Relaxed structures from a DFT study of Cl on S's site in free-standing monolayer 2H-WS2

They can include metastable forms and reference structures, such as a clean host or a free molecule. Learned potentials proposed many of the starting structures, and made any amorphous part.

A slab (ClS71W36, charge -1), relaxed in HSE06:
108
Lattice="18.9535 0 0 -9.4768 16.4142 0 0 0 19" pbc="T T F"
S 3.194 1.811 7.622
S 1.585 4.594 7.622
S -0.036 1.803 7.699
S 6.334 1.821 7.672
S 9.487 1.824 7.696
S 12.648 1.822 7.716
S 4.755 4.569 7.664
S 7.913 4.563 7.688
S 11.07 4.561 7.712
S 14.227 4.556 7.731
S -3.155 7.27 7.729
S -0.008 7.288 7.693
S 3.165 7.31 7.672
S 6.329 7.306 7.688
S 9.488 7.301 7.707
S 12.644 7.294 7.721
S -4.741 10.029 7.719
S -1.585 10.025 7.708
S 1.578 10.035 7.693
S 4.744 10.039 7.697
S 7.906 10.042 7.713
S 11.06 10.038 7.722
S -6.337 12.783 7.729
S -3.166 12.764 7.708
S 0 12.766 7.699
S 3.165 12.773 7.705
S 6.323 12.777 7.717
S 9.48 12.778 7.732
S -4.748 15.498 7.692
S -1.576 15.498 7.692
S 1.588 15.503 7.705
S 4.758 15.513 7.727
S 15.846 1.841 7.789
S -1.585 4.489 7.757
S -7.961 15.533 7.757
S 7.939 15.538 7.79
W 1.593 2.74 9.095
W 3.158 0.028 9.239
W 6.317 0.004 9.24
W 4.743 2.737 9.21
W 7.898 2.736 9.244
W 0.024 5.455 9.24
W 3.163 5.474 9.21
W 6.324 5.474 9.235
W 1.583 8.204 9.241
W 4.739 8.207 9.244
W 9.476 0 9.254
W 11.056 2.732 9.266
W 14.202 2.741 9.292
W 9.481 5.472 9.259
W 12.642 5.47 9.28
W 15.796 5.453 9.3
W -4.732 8.205 9.279
W -1.572 8.2 9.266
W 7.901 8.209 9.26
W 11.061 8.209 9.274
W -6.316 10.949 9.279
W -3.158 10.943 9.269
W 0.001 10.941 9.256
W 3.159 10.941 9.254
W 6.315 10.944 9.266
W 9.479 10.948 9.281
W -4.74 13.688 9.266
W -1.58 13.679 9.256
W 1.578 13.677 9.259
W 4.737 13.68 9.275
W 7.896 13.663 9.292
W 11.042 13.689 9.3
W 3.16 16.412 9.274
W 6.313 16.411 9.317
W -0.001 0.095 9.373
W -1.5 2.687 9.373
S 6.302 1.831 10.792
S 9.466 1.823 10.812
S 12.618 1.818 10.837
S 3.103 1.864 10.754
S 1.587 4.489 10.753
S 4.733 4.556 10.772
S 7.89 4.558 10.803
S 11.05 4.557 10.825
S -3.145 7.294 10.836
S 0.02 7.276 10.803
S 3.158 7.276 10.793
S 6.313 7.289 10.803
S 9.474 7.293 10.822
S 12.638 7.297 10.835
S -4.732 10.034 10.832
S -1.571 10.029 10.821
S 1.581 10.02 10.807
S 4.732 10.021 10.813
S 7.893 10.026 10.825
S 11.06 10.032 10.836
S -6.311 12.779 10.836
S -3.156 12.774 10.821
S -0.002 12.765 10.815
S 3.151 12.759 10.819
S 6.304 12.753 10.838
S -4.744 15.528 10.803
S -1.587 15.508 10.807
S 1.569 15.499 10.819
S 4.72 15.491 10.849
S 15.757 1.824 10.862
S -1.537 4.571 10.854
S 14.21 4.559 10.853
S 9.474 12.762 10.854
S -7.865 15.535 10.854
S 7.88 15.47 10.862
Cl -0.332 1.636 11.378

A slab (ClS71W36, charge -2, net moment 1 μB), relaxed in r2SCAN+rVV10:
108
Lattice="19.0199 0 0 -9.5099 16.4717 0 0 0 19" pbc="T T F"
S 0.001 1.83 7.54
S 3.198 1.819 7.56
S 6.352 1.824 7.614
S 9.521 1.829 7.64
S 1.589 4.603 7.561
S 4.766 4.581 7.603
S 7.935 4.576 7.63
S -0.013 7.304 7.634
S 3.172 7.333 7.615
S 6.346 7.329 7.63
S 9.518 7.325 7.649
S -1.588 10.06 7.648
S 1.582 10.067 7.635
S 4.76 10.075 7.641
S -3.175 12.81 7.648
S 0.001 12.811 7.641
S 3.178 12.819 7.65
S -4.774 15.552 7.633
S -1.584 15.552 7.634
S 1.597 15.558 7.649
S 12.696 1.827 7.654
S 15.909 1.861 7.731
S -1.602 4.476 7.713
S 11.104 4.576 7.653
S 14.268 4.577 7.669
S -3.166 7.307 7.654
S 12.687 7.324 7.661
S -4.755 10.066 7.657
S 7.93 10.074 7.653
S 11.101 10.07 7.661
S -6.349 12.821 7.654
S 6.346 12.827 7.655
S 9.513 12.813 7.67
S -8.018 15.591 7.712
S 4.785 15.573 7.669
S 7.984 15.593 7.733
W 1.585 2.741 9.04
W 3.156 0.029 9.182
W 6.333 0.001 9.186
W 9.508 -0.001 9.2
W 12.688 0.001 9.221
W 4.754 2.744 9.156
W 7.921 2.743 9.19
W 11.101 2.738 9.211
W 14.244 2.761 9.235
W 0.017 5.461 9.183
W 3.17 5.489 9.156
W 6.34 5.49 9.181
W 9.508 5.49 9.204
W 12.682 5.493 9.222
W 15.834 5.498 9.233
W -4.742 8.237 9.221
W -1.583 8.227 9.21
W 1.583 8.227 9.187
W 4.751 8.233 9.19
W 7.924 8.234 9.205
W 11.098 8.237 9.218
W -6.332 10.992 9.221
W -3.167 10.982 9.212
W 0 10.98 9.202
W 3.168 10.978 9.201
W 6.337 10.989 9.212
W 9.514 10.982 9.223
W -4.761 13.732 9.209
W -1.585 13.726 9.202
W 1.584 13.725 9.206
W 4.76 13.731 9.222
W 7.928 13.7 9.236
W 11.094 13.709 9.233
W 15.857 0.004 9.26
W -0.028 0.199 9.304
W -1.43 2.619 9.303
S 6.319 1.834 10.742
S 3.109 1.864 10.704
S 1.585 4.503 10.702
S 4.744 4.568 10.723
S 3.163 7.299 10.743
S 9.5 1.829 10.761
S 12.669 1.825 10.791
S 15.829 1.842 10.814
S -1.561 4.546 10.776
S 7.913 4.571 10.753
S 11.087 4.574 10.773
S 14.259 4.583 10.794
S -3.157 7.325 10.791
S 0.012 7.29 10.751
S 6.331 7.312 10.753
S 9.505 7.317 10.77
S 12.683 7.326 10.782
S -4.748 10.07 10.78
S -1.577 10.062 10.769
S 1.584 10.052 10.758
S 4.749 10.057 10.761
S 7.92 10.06 10.774
S 11.101 10.065 10.782
S -6.329 12.82 10.791
S -3.169 12.819 10.769
S -0.002 12.809 10.765
S 3.165 12.805 10.769
S 6.33 12.804 10.792
S 9.514 12.803 10.794
S 7.927 15.534 10.813
S -7.936 15.593 10.776
S -4.773 15.582 10.75
S -1.596 15.562 10.757
S 1.578 15.554 10.768
S 4.751 15.554 10.799
Cl -0.251 1.689 11.46

A slab (ClS71W36, charge +1), relaxed in HSE06:
108
Lattice="18.9535 0 0 -9.4768 16.4142 0 0 0 19" pbc="T T F"
S 3.151 1.837 7.914
S 6.314 1.826 7.904
S 9.475 1.825 7.9
S 12.636 1.826 7.904
S 15.799 1.837 7.914
S -1.59 4.546 7.914
S 1.587 4.546 7.914
S 4.738 4.559 7.908
S 7.896 4.56 7.901
S 11.055 4.56 7.901
S 14.213 4.559 7.908
S -3.162 7.291 7.904
S -0.002 7.282 7.908
S 3.159 7.291 7.904
S 6.318 7.294 7.901
S 9.475 7.294 7.9
S 12.633 7.294 7.901
S -4.741 10.029 7.9
S -1.581 10.026 7.899
S 1.578 10.026 7.899
S 4.738 10.029 7.9
S 7.897 10.029 7.901
S 11.054 10.029 7.901
S -6.323 12.766 7.904
S -3.164 12.767 7.899
S -0.002 12.766 7.898
S 3.161 12.767 7.899
S 6.32 12.766 7.904
S 9.476 12.765 7.908
S -7.914 15.5 7.914
S -4.75 15.507 7.908
S -1.584 15.504 7.899
S 1.581 15.504 7.899
S 4.747 15.507 7.907
S 7.911 15.499 7.914
S -0.002 1.822 7.961
W 3.147 0.005 9.471
W 6.315 0.001 9.461
W 9.475 0 9.457
W 12.635 0.001 9.46
W 15.803 0.005 9.471
W 1.6 2.747 9.481
W 4.741 2.737 9.471
W 7.897 2.737 9.46
W 11.054 2.737 9.46
W 14.209 2.737 9.471
W 17.35 2.747 9.482
W -0.001 5.458 9.471
W 3.162 5.473 9.471
W 6.32 5.472 9.462
W 9.475 5.471 9.459
W 12.631 5.472 9.462
W 15.789 5.473 9.471
W -1.582 8.204 9.461
W 1.579 8.203 9.461
W 4.739 8.206 9.46
W 7.897 8.206 9.459
W 11.054 8.206 9.459
W 14.212 8.206 9.46
W -3.161 10.941 9.457
W -0.001 10.94 9.456
W 3.158 10.941 9.457
W 6.317 10.94 9.46
W 9.475 10.938 9.462
W 12.633 10.94 9.46
W -4.743 13.678 9.461
W -1.582 13.678 9.456
W 1.579 13.678 9.456
W 4.739 13.677 9.46
W 7.895 13.672 9.47
W 11.055 13.672 9.471
W 9.475 16.387 9.482
S 3.174 1.824 11.034
S 6.325 1.822 11.022
S 9.475 1.822 11.017
S 12.626 1.822 11.022
S 15.776 1.823 11.034
S -1.59 4.572 11.035
S 1.587 4.572 11.034
S 4.746 4.564 11.027
S 7.899 4.559 11.02
S 11.052 4.559 11.02
S 14.204 4.564 11.027
S -3.164 7.302 11.022
S -0.001 7.293 11.02
S 3.161 7.302 11.022
S 6.319 7.296 11.02
S 9.475 7.294 11.018
S 12.632 7.296 11.02
S -4.739 10.03 11.017
S -1.58 10.031 11.016
S 1.578 10.031 11.016
S 4.736 10.03 11.017
S 7.895 10.027 11.02
S 11.056 10.027 11.02
S -6.314 12.759 11.022
S -3.159 12.766 11.016
S -0.001 12.766 11.013
S 3.156 12.765 11.016
S 6.311 12.759 11.022
S 9.475 12.755 11.027
S -7.891 15.486 11.034
S -4.74 15.502 11.02
S -1.58 15.501 11.016
S 1.577 15.501 11.016
S 4.737 15.501 11.02
S 7.888 15.486 11.034
Cl -0.002 1.823 11.102

A slab (ClS71W36, net moment 1 μB), relaxed in HSE06:
108
Lattice="18.9535 0 0 -9.4768 16.4142 0 0 0 19" pbc="T T F"
S 3.197 1.803 7.778
S 6.333 1.817 7.811
S 9.483 1.821 7.825
S 12.64 1.823 7.839
S 1.58 4.603 7.778
S 4.748 4.565 7.806
S 7.906 4.56 7.818
S 11.062 4.56 7.833
S -3.161 7.285 7.847
S -0.01 7.289 7.835
S 3.161 7.311 7.811
S 6.323 7.302 7.818
S 9.482 7.298 7.829
S 12.638 7.294 7.84
S -4.741 10.029 7.842
S -1.585 10.027 7.837
S 1.575 10.033 7.826
S 4.739 10.037 7.825
S 7.901 10.036 7.833
S 11.056 10.033 7.84
S -6.328 12.77 7.847
S -3.165 12.764 7.837
S -0.003 12.765 7.831
S 3.16 12.769 7.831
S 6.32 12.771 7.839
S -4.749 15.496 7.835
S -1.58 15.497 7.826
S 1.582 15.501 7.831
S 4.748 15.508 7.846
S -0.013 1.816 7.908
S 15.809 1.834 7.871
S -1.593 4.527 7.866
S 14.219 4.557 7.85
S 9.477 12.771 7.85
S -7.933 15.507 7.866
S 7.913 15.51 7.871
W 1.648 2.775 9.283
W 3.149 0.006 9.391
W 6.318 0.001 9.38
W 15.794 -0.001 9.422
W 4.75 2.732 9.358
W 7.899 2.735 9.377
W 11.054 2.735 9.39
W 14.205 2.735 9.411
W 0 5.459 9.391
W 3.162 5.483 9.358
W 6.322 5.474 9.37
W 9.477 5.471 9.384
W 12.634 5.471 9.4
W 15.792 5.468 9.416
W -1.58 8.206 9.398
W 1.581 8.206 9.38
W 4.739 8.209 9.377
W 7.897 8.207 9.384
W 11.056 8.207 9.395
W 14.214 8.205 9.401
W -3.16 10.942 9.397
W -0.002 10.941 9.389
W 3.157 10.942 9.385
W 6.316 10.941 9.39
W 9.475 10.941 9.4
W 12.634 10.942 9.401
W -4.74 13.679 9.398
W -1.582 13.678 9.389
W 1.577 13.677 9.388
W 4.736 13.677 9.396
W 7.891 13.67 9.411
W 11.052 13.678 9.416
W -0.002 16.413 9.385
W 3.156 16.413 9.396
W 17.357 2.731 9.457
W 9.464 16.402 9.457
S 3.146 1.848 10.915
S 6.315 1.829 10.933
S 9.47 1.823 10.942
S 1.595 4.536 10.915
S 4.739 4.56 10.915
S 7.892 4.559 10.935
S 11.048 4.558 10.949
S 0.009 7.289 10.944
S 3.162 7.29 10.933
S 6.315 7.291 10.935
S 9.472 7.292 10.946
S 1.58 10.026 10.943
S 4.734 10.025 10.942
S 7.892 10.024 10.949
S -0.002 12.766 10.947
S 3.153 12.761 10.948
S -4.739 15.513 10.944
S -1.583 15.505 10.943
S 1.572 15.499 10.948
S 12.618 1.819 10.957
S 15.752 1.82 10.984
S -1.575 4.579 10.977
S 14.204 4.562 10.968
S -3.159 7.301 10.962
S 12.631 7.295 10.957
S -4.738 10.031 10.957
S -1.577 10.031 10.953
S 11.054 10.027 10.957
S -6.313 12.763 10.962
S -3.157 12.769 10.953
S 6.305 12.753 10.957
S 9.473 12.755 10.968
S -7.878 15.497 10.977
S 4.725 15.495 10.962
S 7.872 15.467 10.984
Cl -0.18 1.72 11.222

A slab (ClS71W36, net moment 1 μB), relaxed in HSE06:
108
Lattice="18.9535 0 0 -9.4768 16.4142 0 0 0 19" pbc="T T F"
S 6.311 1.825 7.84
S 9.468 1.823 7.825
S 12.619 1.819 7.811
S 15.755 1.805 7.779
S -1.583 4.604 7.779
S 7.889 4.561 7.834
S 11.045 4.562 7.818
S 14.203 4.566 7.806
S -3.163 7.312 7.811
S 0.008 7.29 7.836
S 3.158 7.286 7.849
S 6.313 7.295 7.841
S 9.469 7.3 7.83
S 12.628 7.304 7.818
S -4.742 10.039 7.826
S -1.578 10.034 7.827
S 1.582 10.029 7.838
S 4.739 10.031 7.843
S 7.895 10.035 7.841
S 11.05 10.038 7.834
S -6.322 12.772 7.84
S -3.162 12.771 7.832
S 0 12.766 7.832
S 3.162 12.765 7.838
S 6.325 12.772 7.849
S -4.751 15.509 7.848
S -1.585 15.503 7.832
S 1.577 15.499 7.827
S 4.747 15.498 7.835
S 0.011 1.817 7.908
S 3.142 1.835 7.873
S 1.591 4.528 7.867
S 4.732 4.558 7.852
S 9.475 12.773 7.851
S -7.915 15.511 7.873
S 7.93 15.508 7.867
W 17.304 2.776 9.284
W 3.158 0.001 9.424
W 6.318 0 9.398
W 9.476 0 9.386
W 12.633 0.003 9.381
W 15.802 0.008 9.391
W 4.746 2.736 9.413
W 7.898 2.736 9.391
W 11.052 2.737 9.377
W 14.201 2.734 9.359
W -3.165 5.484 9.359
W -0.003 5.461 9.391
W 3.159 5.469 9.417
W 6.317 5.472 9.401
W 9.474 5.473 9.385
W 12.629 5.475 9.37
W -4.742 8.21 9.377
W -1.584 8.208 9.381
W 1.578 8.207 9.398
W 4.737 8.207 9.402
W 7.895 8.208 9.396
W 11.054 8.209 9.385
W -6.318 10.942 9.391
W -3.159 10.944 9.386
W -0.001 10.943 9.39
W 3.158 10.944 9.398
W 6.317 10.944 9.402
W 9.476 10.943 9.401
W -7.894 13.671 9.413
W -4.738 13.678 9.398
W -1.58 13.679 9.389
W 1.579 13.679 9.39
W 4.738 13.68 9.398
W 7.899 13.679 9.417
W 1.594 2.732 9.458
W -9.466 16.404 9.458
S 9.482 1.825 10.943
S 12.636 1.83 10.933
S 15.804 1.85 10.916
S -1.597 4.538 10.916
S 11.059 4.561 10.935
S 14.212 4.561 10.915
S -3.165 7.292 10.933
S -0.011 7.291 10.945
S 9.479 7.294 10.946
S 12.636 7.292 10.935
S -4.737 10.026 10.943
S -1.582 10.028 10.943
S -3.155 12.763 10.949
S -0.001 12.767 10.947
S -1.574 15.501 10.949
S 1.581 15.507 10.943
S 4.737 15.514 10.945
S 3.199 1.821 10.986
S 6.333 1.821 10.958
S 1.572 4.58 10.978
S 4.748 4.563 10.97
S 7.904 4.56 10.95
S 3.156 7.303 10.963
S 6.32 7.297 10.958
S 1.574 10.033 10.954
S 4.736 10.032 10.958
S 7.897 10.028 10.958
S 11.059 10.025 10.95
S -6.308 12.754 10.958
S 3.155 12.77 10.954
S 6.31 12.765 10.963
S 9.478 12.757 10.97
S -7.875 15.469 10.986
S -4.727 15.496 10.964
S 7.876 15.499 10.978
Cl 0.174 1.723 11.221

A slab (ClS71W36, charge -1, net moment 2 μB), relaxed in HSE06:
108
Lattice="18.9535 0 0 -9.4768 16.4142 0 0 0 19" pbc="T T F"
S 3.183 1.805 7.676
S 6.326 1.818 7.693
S 9.476 1.821 7.699
S 12.625 1.817 7.695
S 15.767 1.804 7.677
S -1.592 4.578 7.661
S 1.59 4.579 7.661
S 4.743 4.562 7.691
S 7.898 4.56 7.696
S 11.052 4.56 7.696
S 14.208 4.561 7.691
S -3.164 7.305 7.691
S -0.001 7.296 7.694
S 3.161 7.305 7.692
S 6.318 7.302 7.7
S 9.475 7.301 7.703
S 12.632 7.301 7.699
S -4.742 10.038 7.706
S -1.582 10.037 7.701
S 1.579 10.037 7.702
S 4.739 10.039 7.708
S 7.897 10.04 7.714
S 11.052 10.04 7.712
S -6.327 12.778 7.722
S -3.164 12.771 7.709
S -0.001 12.769 7.706
S 3.162 12.771 7.711
S 6.323 12.778 7.724
S 9.474 12.778 7.731
S -4.753 15.503 7.717
S -1.582 15.5 7.704
S 1.58 15.5 7.705
S 4.75 15.502 7.72
S -0.001 1.801 7.764
S -7.939 15.522 7.766
S 7.934 15.521 7.767
W 4.747 2.732 9.244
W 14.204 2.732 9.245
W 1.622 2.759 9.192
W 17.328 2.758 9.192
W -3.159 5.477 9.242
W -0.001 5.457 9.238
W 3.156 5.477 9.242
W 3.153 0.007 9.284
W 6.318 0.001 9.261
W 9.475 -0.001 9.26
W 12.632 0.001 9.263
W 15.798 0.007 9.285
W 7.898 2.735 9.255
W 11.053 2.735 9.255
W 6.319 5.474 9.251
W 9.475 5.472 9.255
W 12.632 5.474 9.251
W -4.739 8.209 9.257
W -1.582 8.209 9.252
W 1.579 8.209 9.252
W 4.736 8.209 9.258
W 7.895 8.209 9.262
W 11.055 8.209 9.262
W -6.318 10.945 9.27
W -3.159 10.945 9.263
W -0.002 10.944 9.261
W 3.156 10.945 9.265
W 6.315 10.945 9.272
W 9.475 10.945 9.277
W -4.737 13.681 9.274
W -1.581 13.679 9.264
W 1.578 13.679 9.265
W 4.734 13.681 9.277
W 7.896 13.676 9.297
W 11.054 13.676 9.296
W -0.003 0.014 9.379
S 3.15 1.849 10.808
S 6.317 1.829 10.814
S 9.475 1.826 10.815
S 12.633 1.829 10.816
S 15.801 1.85 10.809
S -1.575 4.539 10.794
S 1.572 4.54 10.795
S 4.735 4.56 10.8
S 7.895 4.561 10.811
S 11.056 4.561 10.812
S 14.216 4.56 10.8
S -3.156 7.29 10.81
S -0.002 7.28 10.799
S 3.153 7.29 10.811
S 6.314 7.292 10.815
S 9.476 7.293 10.817
S 12.637 7.293 10.814
S -4.735 10.027 10.821
S -1.579 10.026 10.817
S 1.575 10.026 10.818
S 4.732 10.026 10.823
S 7.893 10.026 10.828
S 11.058 10.026 10.827
S -6.308 12.76 10.837
S -3.155 12.765 10.826
S -0.002 12.765 10.821
S 3.151 12.765 10.828
S 6.305 12.76 10.839
S -4.733 15.509 10.829
S -1.58 15.505 10.82
S 1.576 15.505 10.821
S 4.73 15.509 10.831
S 9.476 12.757 10.85
S -7.867 15.479 10.867
S 7.864 15.478 10.87
Cl 0 1.578 11.339

A slab (ClS71W36, charge +1), relaxed in rev-vdW-DF2:
108
Lattice="19.0394 0 0 -9.5197 16.4886 0 0 0 19" pbc="T T F"
S -0.001 1.832 7.942
S 3.168 1.846 7.895
S 6.345 1.836 7.887
S 9.52 1.834 7.884
S 12.695 1.835 7.888
S 15.871 1.846 7.896
S -1.596 4.569 7.896
S 1.596 4.57 7.895
S 4.761 4.581 7.891
S 7.933 4.582 7.885
S 11.106 4.582 7.885
S 14.278 4.581 7.892
S -3.176 7.325 7.887
S 0 7.318 7.891
S 3.176 7.325 7.888
S 6.348 7.328 7.885
S 9.52 7.328 7.884
S 12.691 7.328 7.885
S -4.762 10.075 7.884
S -1.587 10.073 7.884
S 1.588 10.073 7.884
S 4.762 10.076 7.884
S 7.934 10.075 7.885
S 11.105 10.075 7.885
S -6.351 12.824 7.887
S -3.177 12.826 7.883
S 0 12.825 7.882
S 3.177 12.826 7.884
S 6.351 12.824 7.888
S 9.52 12.822 7.891
S -7.948 15.57 7.895
S -4.77 15.578 7.89
S -1.589 15.575 7.884
S 1.59 15.575 7.884
S 4.77 15.578 7.891
S 7.948 15.57 7.896
W 3.162 0.007 9.469
W 6.345 0.003 9.462
W 9.52 0.001 9.459
W 12.695 0.003 9.462
W 15.878 0.006 9.47
W 1.608 2.762 9.478
W 4.765 2.752 9.471
W 7.934 2.75 9.461
W 11.105 2.75 9.461
W 14.275 2.751 9.472
W 17.431 2.761 9.479
W 0 5.484 9.47
W 3.178 5.499 9.471
W 6.35 5.498 9.464
W 9.52 5.497 9.461
W 12.689 5.498 9.464
W 15.861 5.499 9.471
W -1.588 8.242 9.462
W 1.588 8.242 9.462
W 4.763 8.244 9.461
W 7.934 8.243 9.461
W 11.105 8.243 9.461
W 14.277 8.244 9.461
W -3.174 10.992 9.458
W 0 10.991 9.458
W 3.175 10.992 9.459
W 6.348 10.99 9.461
W 9.52 10.988 9.464
W 12.691 10.99 9.461
W -4.763 13.741 9.461
W -1.588 13.741 9.458
W 1.588 13.741 9.458
W 4.764 13.741 9.462
W 7.934 13.735 9.472
W 11.106 13.735 9.471
W 9.52 16.464 9.479
S 6.354 1.832 11.04
S 9.52 1.832 11.036
S 12.685 1.832 11.041
S 4.769 4.586 11.045
S 7.936 4.581 11.038
S 11.103 4.581 11.039
S 14.27 4.586 11.045
S -3.177 7.336 11.04
S 0 7.327 11.038
S 3.177 7.336 11.04
S 6.349 7.33 11.039
S 9.52 7.328 11.037
S 12.69 7.331 11.038
S -4.76 10.077 11.036
S -1.587 10.077 11.034
S 1.586 10.077 11.035
S 4.76 10.077 11.036
S 7.933 10.073 11.039
S 11.107 10.073 11.038
S -6.342 12.818 11.04
S -3.173 12.825 11.034
S 0 12.825 11.032
S 3.173 12.825 11.035
S 6.343 12.818 11.041
S 9.52 12.813 11.045
S -4.762 15.574 11.037
S -1.587 15.572 11.034
S 1.587 15.572 11.034
S 4.762 15.574 11.038
Cl -0.001 1.833 11.118
S 3.188 1.834 11.05
S 15.851 1.833 11.051
S -1.596 4.593 11.051
S 1.595 4.593 11.05
S -7.926 15.558 11.05
S 7.927 15.559 11.051

A slab (ClS161W81, charge +1), relaxed in r2SCAN+rVV10:
243
Lattice="28.5298 0 0 -14.2649 24.7075 0 0 0 19" pbc="T T F"
S 3.165 1.844 7.904
S 6.338 1.834 7.895
S 9.51 1.83 7.893
S 12.68 1.83 7.893
S 15.85 1.83 7.893
S 19.02 1.831 7.892
S 22.192 1.833 7.896
S 25.365 1.844 7.904
S -1.595 4.565 7.904
S 1.594 4.565 7.904
S 4.756 4.576 7.9
S 7.925 4.577 7.893
S 11.095 4.575 7.893
S 14.265 4.575 7.893
S 17.435 4.575 7.893
S 20.605 4.576 7.893
S 23.773 4.576 7.9
S -3.172 7.317 7.895
S 0 7.31 7.899
S 3.172 7.317 7.896
S 6.341 7.32 7.893
S 9.51 7.321 7.893
S 12.68 7.321 7.893
S 15.85 7.321 7.893
S 19.02 7.321 7.892
S 22.189 7.32 7.893
S -4.756 10.066 7.892
S -1.585 10.063 7.891
S 1.586 10.064 7.891
S 4.756 10.066 7.892
S 7.925 10.066 7.893
S 11.095 10.066 7.893
S 14.265 10.066 7.893
S 17.435 10.066 7.893
S 20.605 10.066 7.893
S -6.34 12.811 7.893
S -3.17 12.811 7.893
S 0 12.811 7.892
S 3.17 12.811 7.893
S 6.34 12.811 7.893
S 9.51 12.811 7.893
S 12.68 12.811 7.893
S 15.85 12.811 7.893
S 19.02 12.811 7.893
S -7.925 15.557 7.893
S -4.755 15.557 7.893
S -1.585 15.557 7.893
S 1.585 15.557 7.893
S 4.755 15.557 7.893
S 7.925 15.557 7.893
S 11.095 15.557 7.893
S 14.265 15.557 7.893
S 17.435 15.557 7.893
S -9.51 18.302 7.893
S -6.34 18.302 7.893
S -3.17 18.302 7.893
S 0 18.302 7.893
S 3.17 18.302 7.893
S 6.34 18.302 7.893
S 9.51 18.302 7.893
S 12.681 18.301 7.893
S 15.849 18.301 7.893
S -11.099 21.047 7.895
S -7.928 21.048 7.891
S -4.755 21.047 7.893
S -1.585 21.047 7.893
S 1.585 21.047 7.893
S 4.755 21.047 7.893
S 7.928 21.048 7.891
S 11.099 21.047 7.896
S 14.265 21.045 7.9
S -12.695 23.79 7.904
S -9.52 23.798 7.898
S -6.342 23.794 7.891
S -3.17 23.792 7.893
S 0 23.792 7.893
S 3.17 23.792 7.893
S 6.342 23.794 7.891
S 9.52 23.798 7.899
S 12.695 23.79 7.904
S -0.001 1.83 7.954
W 3.159 0.006 9.465
W 6.338 0.003 9.456
W 9.51 0 9.455
W 12.68 0 9.455
W 15.85 0 9.455
W 19.02 0 9.454
W 22.192 0.002 9.457
W 25.371 0.006 9.466
W 4.76 2.748 9.467
W 7.926 2.747 9.456
W 11.095 2.745 9.455
W 14.265 2.745 9.455
W 17.435 2.745 9.455
W 20.604 2.747 9.456
W 23.77 2.748 9.467
W 1.608 2.76 9.475
W 26.921 2.759 9.475
W 0 5.479 9.466
W 3.174 5.493 9.467
W 6.343 5.492 9.459
W 9.51 5.491 9.455
W 12.68 5.491 9.455
W 15.85 5.491 9.455
W 19.02 5.491 9.455
W 22.187 5.492 9.459
W 25.355 5.494 9.467
W -4.757 8.236 9.456
W -1.587 8.233 9.457
W 1.586 8.234 9.457
W 4.757 8.236 9.456
W 7.925 8.236 9.455
W 11.095 8.236 9.455
W 14.265 8.236 9.455
W 17.435 8.236 9.455
W 20.605 8.236 9.455
W -6.34 10.981 9.455
W -3.17 10.981 9.454
W 0 10.98 9.453
W 3.171 10.981 9.454
W 6.34 10.981 9.455
W 9.51 10.981 9.455
W 12.68 10.981 9.455
W 15.85 10.981 9.455
W 19.02 10.981 9.455
W -7.925 13.726 9.455
W -4.755 13.726 9.455
W -1.585 13.726 9.455
W 1.585 13.726 9.455
W 4.755 13.726 9.455
W 7.925 13.726 9.455
W 11.095 13.726 9.455
W 14.265 13.726 9.455
W 17.435 13.726 9.455
W -9.51 16.472 9.455
W -6.34 16.472 9.455
W -3.17 16.472 9.455
W 0 16.472 9.455
W 3.17 16.472 9.455
W 6.34 16.472 9.455
W 9.51 16.472 9.455
W 12.68 16.472 9.455
W 15.85 16.472 9.455
W -11.096 19.215 9.456
W -7.925 19.217 9.455
W -4.755 19.217 9.455
W -1.585 19.217 9.455
W 1.585 19.217 9.455
W 4.755 19.217 9.455
W 7.925 19.217 9.455
W 11.096 19.215 9.456
W 14.265 19.213 9.459
W -9.513 21.962 9.456
W -6.341 21.963 9.453
W -3.17 21.962 9.455
W 0 21.962 9.455
W 3.17 21.962 9.455
W 6.341 21.963 9.453
W 9.514 21.962 9.457
W 12.68 21.957 9.467
W 15.85 21.957 9.466
W 14.265 24.681 9.476
S 3.184 1.832 11.033
S 6.348 1.829 11.023
S 9.51 1.83 11.018
S 12.68 1.83 11.018
S 15.85 1.83 11.018
S 19.02 1.83 11.018
S 22.182 1.829 11.023
S 25.345 1.831 11.035
S -1.594 4.588 11.034
S 1.593 4.588 11.034
S 4.764 4.581 11.028
S 7.927 4.576 11.02
S 11.095 4.575 11.018
S 14.265 4.575 11.018
S 17.435 4.575 11.018
S 20.603 4.576 11.02
S 23.766 4.581 11.028
S -3.174 7.328 11.023
S 0 7.32 11.02
S 3.173 7.328 11.023
S 6.342 7.322 11.02
S 9.51 7.321 11.018
S 12.68 7.321 11.018
S 15.85 7.321 11.018
S 19.02 7.321 11.018
S 22.188 7.322 11.02
S -4.755 10.066 11.018
S -1.585 10.067 11.016
S 1.585 10.067 11.017
S 4.755 10.066 11.018
S 7.925 10.066 11.018
S 11.095 10.066 11.018
S 14.265 10.066 11.018
S 17.435 10.066 11.018
S 20.605 10.066 11.018
S -6.34 12.811 11.018
S -3.17 12.811 11.018
S 0 12.811 11.017
S 3.17 12.811 11.018
S 6.34 12.811 11.018
S 9.51 12.811 11.018
S 12.68 12.811 11.018
S 15.85 12.811 11.018
S 19.02 12.811 11.018
S -7.925 15.557 11.018
S -4.755 15.557 11.018
S -1.585 15.557 11.018
S 1.585 15.557 11.018
S 4.755 15.557 11.018
S 7.925 15.557 11.018
S 11.095 15.557 11.018
S 14.265 15.557 11.018
S 17.435 15.557 11.018
S -9.51 18.302 11.018
S -6.34 18.302 11.018
S -3.17 18.302 11.018
S 0 18.302 11.018
S 3.17 18.302 11.018
S 6.34 18.302 11.018
S 9.51 18.302 11.018
S 12.68 18.3 11.02
S 15.851 18.3 11.02
S -11.09 21.041 11.022
S -7.925 21.047 11.016
S -4.755 21.047 11.018
S -1.585 21.047 11.018
S 1.585 21.047 11.018
S 4.755 21.047 11.018
S 7.925 21.047 11.017
S 11.091 21.041 11.023
S 14.265 21.037 11.028
S -12.673 23.779 11.033
S -9.512 23.793 11.02
S -6.34 23.792 11.016
S -3.17 23.792 11.018
S 0 23.792 11.018
S 3.17 23.792 11.018
S 6.34 23.792 11.017
S 9.512 23.793 11.021
S 12.674 23.779 11.034
Cl -0.001 1.831 11.109
